Relaxed structures: In0.125Al0.6875Ga0.1875P/In0.125Al0.875As0.9375P0.0625 on In0.25Ga0.75P(110)

Each layer is strained to the substrate's lattice, and an alloy is one quasirandom cell.

Bulk In0.125Al0.6875Ga0.1875P, strained in its (110) plane (11 Al, 3 Ga, 2 In and 16 P atoms), relaxed in r2SCAN+rVV10:
32
Lattice="7.8461 0 0 0 11.096 0 0 0 7.7594" pbc="T T T"
P 1.955 4.277 0.875
P 5.898 4.188 0.969
Al 3.943 5.569 0.958
Al 7.831 5.565 0.958
P 1.964 9.714 0.971
P 5.883 9.687 0.955
Al 3.941 11.073 0.953
Al 7.829 11.069 0.954
P 4.02 1.391 2.817
P 7.748 1.306 2.91
In 1.943 2.79 2.897
Ga 5.901 2.794 2.897
P 0.003 6.916 2.898
P 3.924 6.94 2.908
Al 1.948 8.297 2.895
Ga 5.901 8.287 2.894
P 5.888 4.167 4.85
P 1.961 4.253 4.941
Ga 3.942 5.569 4.861
Al 7.831 5.567 4.862
P 1.861 9.627 4.85
P 5.98 9.603 4.86
In 3.936 11.063 4.871
Al 7.828 11.066 4.864
P 7.845 1.393 6.787
Al 1.946 2.802 6.803
Al 5.897 2.793 6.803
P 7.834 6.937 6.801
P 3.933 6.96 6.792
Al 1.946 8.297 6.806
Al 5.897 8.289 6.803
P 3.92 1.479 6.888

Bulk In0.125Al0.875As0.9375P0.0625, strained in its (110) plane (14 Al, 15 As, 2 In and 1 P atoms), relaxed in r2SCAN+rVV10:
32
Lattice="7.8461 0 0 0 11.096 0 0 0 8.2163" pbc="T T T"
As 5.793 4.052 1.023
Al 3.941 5.601 1.041
In 7.827 5.626 1.041
As 1.962 9.678 1.028
As 5.885 9.665 1.035
Al 3.93 11.087 1.044
Al 7.84 11.09 1.041
As 2.052 4.145 1.132
As 0.004 1.346 3.09
As 3.918 1.328 3.1
Al 1.972 2.76 3.098
Al 5.873 2.757 3.1
As 3.929 6.948 3.086
Al 1.985 8.404 3.139
Al 5.865 8.374 3.097
As -0.001 7.041 3.194
As 1.962 4.227 5.028
As 5.883 4.132 5.135
Al 3.944 5.593 5.121
Al 7.824 5.587 5.121
P 1.974 9.712 5.135
As 5.87 9.696 5.126
Al 0.03 11.056 5.121
Al 3.89 11.065 5.124
As 0.008 7.014 7.08
Al 1.983 8.4 7.131
As 4.008 1.246 7.177
As 7.762 1.264 7.18
In 1.971 2.79 7.17
Al 5.873 2.755 7.168
As 3.914 6.923 7.183
Al 5.864 8.364 7.171

A superlattice of the two layers (50 Al, 30 As, 6 Ga, 8 In and 34 P atoms), relaxed in r2SCAN:
128
Lattice="7.8461 0 0 0 11.096 0 0 0 31.9513" pbc="T T T"
P 5.894 4.172 0.932
P 1.961 4.349 0.949
Al 3.96 5.575 0.978
Al 7.816 5.572 0.968
P 5.885 9.631 0.975
P 1.965 9.688 0.959
Al 3.954 11.004 0.954
Al 7.819 11.001 0.992
P 4.018 1.379 2.775
P 7.748 1.291 2.908
In 1.94 2.776 2.898
Ga 5.902 2.778 2.868
P 3.932 6.928 2.927
P 7.843 6.898 2.912
Al 1.948 8.267 2.88
Ga 5.903 8.261 2.913
P 5.888 4.142 4.837
P 1.862 9.613 4.832
In 3.934 11.057 4.847
Ga 3.943 5.544 4.868
Al 7.832 5.542 4.864
P 5.98 9.599 4.862
Al 7.83 11.055 4.865
P 1.961 4.228 4.953
P 0.001 1.377 6.792
Al 1.948 2.783 6.815
Al 5.897 2.774 6.796
P 3.934 6.944 6.794
P 7.834 6.923 6.793
Al 1.947 8.283 6.793
Al 5.897 8.276 6.801
P 3.92 1.46 6.879
P 1.955 4.258 8.647
P 5.898 4.171 8.721
Al 7.832 5.548 8.705
Al 3.942 5.552 8.721
P 1.965 9.698 8.722
P 5.883 9.673 8.713
Al 3.941 11.059 8.711
Al 7.83 11.052 8.716
P 4.019 1.378 10.579
P 0.005 6.896 10.64
Al 1.95 8.278 10.645
Ga 5.9 8.266 10.646
P 7.748 1.288 10.676
In 1.942 2.777 10.675
Ga 5.901 2.777 10.654
P 3.923 6.919 10.675
P 5.888 4.151 12.61
Ga 3.943 5.549 12.635
Al 7.83 5.549 12.6
P 1.867 9.617 12.594
P 5.975 9.587 12.606
In 3.938 11.041 12.633
Al 7.826 11.042 12.628
P 1.959 4.24 12.729
P 7.844 1.382 14.538
Al 5.887 2.748 14.54
P 7.838 6.984 14.47
Al 1.958 8.283 14.538
Al 5.884 8.282 14.547
Al 1.954 2.748 14.556
P 3.929 6.936 14.572
P 3.92 1.445 14.652
Al 0.004 0.058 16.521
Al 3.92 5.595 16.537
As 5.883 9.729 16.529
Al 3.916 0.056 16.561
As 2.052 4.075 16.572
As 5.796 4.073 16.587
In 0.003 5.609 16.567
As 1.96 9.704 16.556
As 3.914 1.341 18.648
As 0.005 1.36 18.608
Al 1.972 2.778 18.607
Al 5.871 2.769 18.647
As 3.922 6.965 18.58
Al 5.861 8.407 18.591
As 0 7.064 18.698
Al 1.984 8.433 18.669
As 1.959 4.255 20.53
Al 3.944 5.619 20.628
Al 7.821 5.615 20.636
As 5.868 9.702 20.641
Al 0.028 11.067 20.638
As 5.882 4.156 20.668
P 1.973 9.726 20.669
Al 3.89 11.075 20.66
As 0.008 7.028 22.606
As 4.006 1.266 22.703
As 7.761 1.281 22.694
In 1.969 2.814 22.674
Al 5.873 2.772 22.695
As 3.914 6.938 22.697
Al 1.981 8.413 22.66
Al 5.864 8.377 22.691
Al 3.93 0.002 24.779
Al 7.839 0.008 24.772
As 5.792 4.069 24.767
Al 3.94 5.617 24.772
In 7.824 5.648 24.793
As 1.96 9.691 24.771
As 5.886 9.679 24.771
As 2.051 4.164 24.857
As 3.918 1.34 26.83
As 0.004 1.361 26.819
Al 1.971 2.774 26.819
Al 5.873 2.771 26.84
As 3.93 6.969 26.815
Al 5.867 8.396 26.841
Al 1.984 8.422 26.887
As 7.844 7.06 26.953
As 1.96 4.241 28.744
Al 3.944 5.609 28.843
As 5.886 4.149 28.875
Al 7.827 5.609 28.888
P 1.97 9.724 28.889
As 5.876 9.712 28.879
Al 0.032 11.079 28.853
Al 3.891 11.085 28.857
As 4.013 1.286 30.902
As 7.762 1.275 30.923
In 1.963 2.831 30.909
Al 5.888 2.801 30.93
As 0.006 6.962 30.915
As 3.921 6.951 30.894
Al 1.965 8.408 30.892
Al 5.884 8.366 30.923
